Relaxed surfaces of AlCrO3 (R3c)

Miller indices refer to the conventional cell with roughly a = 4.9 Å, c = 13.3 Å. A slab's termination, or an adsorbate's site, needn't be the most stable one. Unless it was free, the lattice is the bulk crystal's, which may come from another functional.

A (01-12) slab (6 Al, 6 Cr and 18 O atoms, net moment 18 μB), relaxed in r2SCAN with the first 10 atoms held:
30
Lattice="4.8855 0 0 0 5.2348 0 0 0 23.5696" pbc="T T F"
O 1.774 1.568 10.704
O 0.669 4.185 10.704
Cr 0 2.35 11.102
Cr 2.443 4.967 11.102
O 3.924 0.81 11.89
O 3.404 3.427 11.89
Al 2.443 1.975 12.537
Al 0 4.592 12.537
O 1.63 0.185 12.865
O 0.813 2.803 12.865
O 3.144 1.195 7.223
O 4.184 3.812 7.223
Cr 4.783 2.033 7.607
Cr 2.545 4.651 7.607
O 0.963 0.488 8.307
O 1.48 3.105 8.307
Al 2.407 1.652 8.936
Al 0.036 4.269 8.936
O 4.069 2.441 9.342
O 3.26 5.058 9.342
O 3.113 1.922 14.246
O 4.215 4.539 14.246
Cr 2.421 0.08 14.709
Cr 0.022 2.698 14.709
O 0.973 1.153 15.583
O 1.47 3.771 15.583
Al 2.585 2.305 15.993
Al 4.743 4.922 15.993
O 3.285 0.637 16.411
O 4.043 3.255 16.411

A (11-20) slab (10 Al, 10 Cr and 30 O atoms, net moment 30 μB), relaxed in r2SCAN:
50
Lattice="5.2348 0 0 0.6752 7.1285 0 0 0 25.9742" pbc="T T F"
O 3.099 5.43 7.215
O 4.781 2.833 7.37
O 0.866 0.696 7.505
Cr 4.33 1.094 8.122
Cr 4.479 4.596 8.052
Al 1.793 6.137 8.145
Al 1.165 2.466 8.215
O 1.239 4.246 8.7
O 5.119 6.383 8.842
O 2.717 1.879 9.045
O 5.326 1.827 9.649
O 2.505 6.405 9.793
O 3.873 4.242 9.877
Cr 2.016 4.632 10.519
Al 4.295 6.069 10.501
Cr 1.681 1.061 10.569
Al 3.887 2.515 10.567
O 3.511 0.672 11.214
O 2.122 2.834 11.355
O 5.718 5.424 11.494
O 3.093 5.404 12.027
O 4.741 2.834 12.183
O 0.898 0.671 12.328
Cr 4.291 1.071 12.994
Al 1.306 2.498 12.999
Cr 4.629 4.635 12.98
Al 1.643 6.063 12.975
O 1.235 4.235 13.646
O 5.079 6.398 13.791
O 2.755 1.84 13.947
O 5.38 1.859 14.48
O 2.459 6.398 14.619
O 3.849 4.237 14.761
Cr 2.019 4.625 15.405
Al 4.225 6.079 15.407
Cr 1.679 1.068 15.455
Al 3.957 2.505 15.473
O 3.535 0.677 16.097
O 2.167 2.841 16.181
O 5.664 5.392 16.325
O 3.054 5.443 16.929
O 4.781 2.819 17.132
O 0.901 0.682 17.274
Al 1.455 2.573 17.829
Al 1.503 6.03 17.759
Cr 4.141 1.031 17.922
Cr 4.668 4.658 17.852
O 1.204 4.26 18.469
O 5.118 6.397 18.604
O 2.762 1.866 18.759

A (0001) slab (6 Al, 6 Cr and 18 O atoms, net moment 18 μB), relaxed in r2SCAN with the first 12 atoms held:
30
Lattice="4.8855 0 0 -2.4427 4.231 0 0 0 27.0526" pbc="T T F"
Cr 0 0 11.093
Al 0 2.821 11.55
O 0.669 1.324 12.425
O -1.63 2.99 12.425
O 0.962 4.148 12.425
Cr 2.443 1.41 13.298
Al 0 0 13.755
O 1.63 0.169 14.629
O 3.924 1.327 14.629
O 1.774 2.735 14.629
Cr 0 2.821 15.503
Al 2.443 1.41 15.96
Al 0 0 7.885
O 3.201 0.098 8.016
O 0.927 1.41 8.016
O 3.2 2.723 8.016
Cr 0 2.821 8.936
Al 2.443 1.41 9.145
O -0.824 1.549 10.216
O 1.514 2.743 10.216
O -0.689 4.17 10.216
O 0.804 1.551 16.86
O -1.501 2.759 16.86
O 0.697 4.151 16.86
Cr 0 0 17.842
Al 0 2.821 18.097
O -0.705 1.405 19.045
O 1.578 2.918 19.045
O -0.874 4.139 19.045
Cr 2.443 1.41 19.508

A (11-23) slab (10 Al, 10 Cr and 30 O atoms, net moment 30 μB), relaxed in r2SCAN with the first 16 atoms held:
50
Lattice="5.2348 0 0 2.2798 8.149 0 0 0 24.7427" pbc="T T F"
O 5.707 5.55 10.411
O 4.185 0.38 10.542
Cr 2.35 0.807 11.192
Al 4.255 6.132 11.414
O 2.465 6.719 12.065
O 1.568 3.779 12.195
O 0.81 1.327 12.321
Cr 4.967 3.004 12.261
O 5.083 7.454 12.422
Al 4.592 0.18 12.482
O 3.427 1.795 12.548
O 4.185 4.773 12.679
Cr 2.35 5.2 13.329
Al 1.975 2.376 13.55
O 5.42 2.963 14.202
O 4.523 0.024 14.332
O 4.639 6.125 7.729
Al 6.294 5.76 7.759
O 3.803 3.088 7.992
O 3.013 0.669 8.062
Cr 2.05 2.314 8.108
O 0.575 1.12 8.171
O 2.241 6.837 8.2
O 1.153 4.121 8.302
Al 3.868 7.727 8.294
Al 4.334 1.59 9.043
Cr 4.489 4.457 9.049
O 2.372 2.334 9.981
O 3.847 7.512 10.12
O 3.04 5.054 10.213
Cr 2.024 6.768 10.173
O 5.055 3.039 10.274
Al 1.568 3.925 10.368
Cr 5.003 7.385 14.36
Al 4.6 4.563 14.549
O 6.054 5.721 14.456
O 2.816 3.688 14.575
O 3.455 6.192 14.649
O 1.898 0.992 14.739
Cr 5.279 1.498 15.591
Al 2.094 6.847 15.686
O 4.478 4.449 16.398
O 5.472 7.349 16.417
Al 2.251 0.822 16.547
Cr 2.716 3.55 16.503
O 3.692 1.888 16.622
O 2.915 8.096 16.677
O 1.288 2.392 16.841
O 1.93 5.387 16.918
Cr 5.416 5.671 17.231
